Relaxed surfaces of AuPdTe2 (P4/mmm)

Miller indices refer to the conventional cell with roughly a = 3.9 Å, c = 6.1 Å. A slab's termination, or an adsorbate's site, needn't be the most stable one. Unless it was free, the lattice is the bulk crystal's, which may come from another functional.

A (101) slab (10 Au, 10 Pd and 20 Te atoms), relaxed in r2SCAN+rVV10 with the first 20 atoms held:
40
Lattice="7.2185 0 0 0 7.8091 0 0 0 30.7003" pbc="T T F"
Au 2.994 0 12.066
Te 6.604 1.952 12.066
Au 2.994 3.905 12.066
Te 6.604 5.857 12.066
Pd 5.548 0 13.708
Te 1.938 1.952 13.708
Pd 5.548 3.905 13.708
Te 1.938 5.857 13.708
Au 0.882 0 15.35
Te 4.492 1.952 15.35
Au 0.882 3.905 15.35
Te 4.492 5.857 15.35
Pd 3.436 0 16.992
Te 7.045 1.952 16.992
Pd 3.436 3.905 16.992
Te 7.045 5.857 16.992
Au 5.989 0 18.634
Te 2.38 1.952 18.634
Au 5.989 3.905 18.634
Te 2.38 5.857 18.634
Te 6.203 6.098 7.04
Au 5.483 0.372 8.519
Te 0.762 1.902 8.647
Au 5.319 4.135 8.558
Te 1.277 5.827 8.764
Pd 2.765 0.238 9.24
Te 4.259 2.238 10.046
Pd 0.384 3.893 10.418
Pd 0.286 7.756 10.442
Te 4.033 5.917 10.493
Te 4.95 2.013 20.207
Pd 1.479 3.851 20.259
Pd 1.381 7.798 20.282
Te 4.725 6.143 20.655
Pd 6.219 4.143 21.461
Te 0.488 1.923 21.936
Au 3.664 0.231 22.142
Te 1.003 5.807 22.054
Au 3.5 4.276 22.181
Te 2.781 2.194 23.66

A (101) slab (5 Au, 5 Pd and 10 Te atoms), relaxed in r2SCAN+rVV10 with the first 8 atoms held:
20
Lattice="3.9046 0 0 0 7.2185 0 0 0 29.0583" pbc="T T F"
Au 0 2.994 12.066
Te 1.952 6.604 12.066
Te 1.952 1.938 13.708
Pd 0 5.548 13.708
Au 0 0.882 15.35
Te 1.952 4.492 15.35
Pd 0 3.436 16.992
Te 1.952 7.045 16.992
Te 1.952 5.524 6.536
Au 0 4.658 8.151
Te 1.952 0.563 8.51
Pd 0 2.151 9.388
Te 1.952 3.892 10.073
Pd 0 6.781 10.192
Te 1.952 2.366 18.428
Au 0 6.388 18.945
Pd 0 1.892 20.224
Te 1.952 6.27 20.984
Au 0 4.425 21.4
Te 1.952 2.576 22.051

A (001) slab (6 Au, 6 Pd and 12 Te atoms), relaxed in r2SCAN+rVV10:
24
Lattice="3.9046 0 0 0 7.8091 0 0 0 32.4941" pbc="T T F"
Te 1.952 0.458 7.371
Pd 0 1.772 8.566
Au 0 4.738 9.361
Te 1.952 6.633 9.652
Te 1.952 2.869 10.015
Au 0 0.611 11.133
Te 1.952 4.629 13.061
Pd 0 2.66 13.272
Pd 0 6.598 13.297
Te 1.952 0.733 13.401
Te 1.952 4.676 15.987
Au 0 2.719 16.244
Au 0 6.624 16.25
Te 1.952 0.772 16.507
Te 1.952 4.638 19.093
Pd 0 2.694 19.197
Pd 0 6.565 19.222
Te 1.952 0.725 19.433
Au 0 4.516 21.361
Te 1.952 6.773 22.479
Te 1.952 2.728 22.842
Au 0 0.834 23.133
Pd 0 5.677 23.928
Te 1.952 4.362 25.123
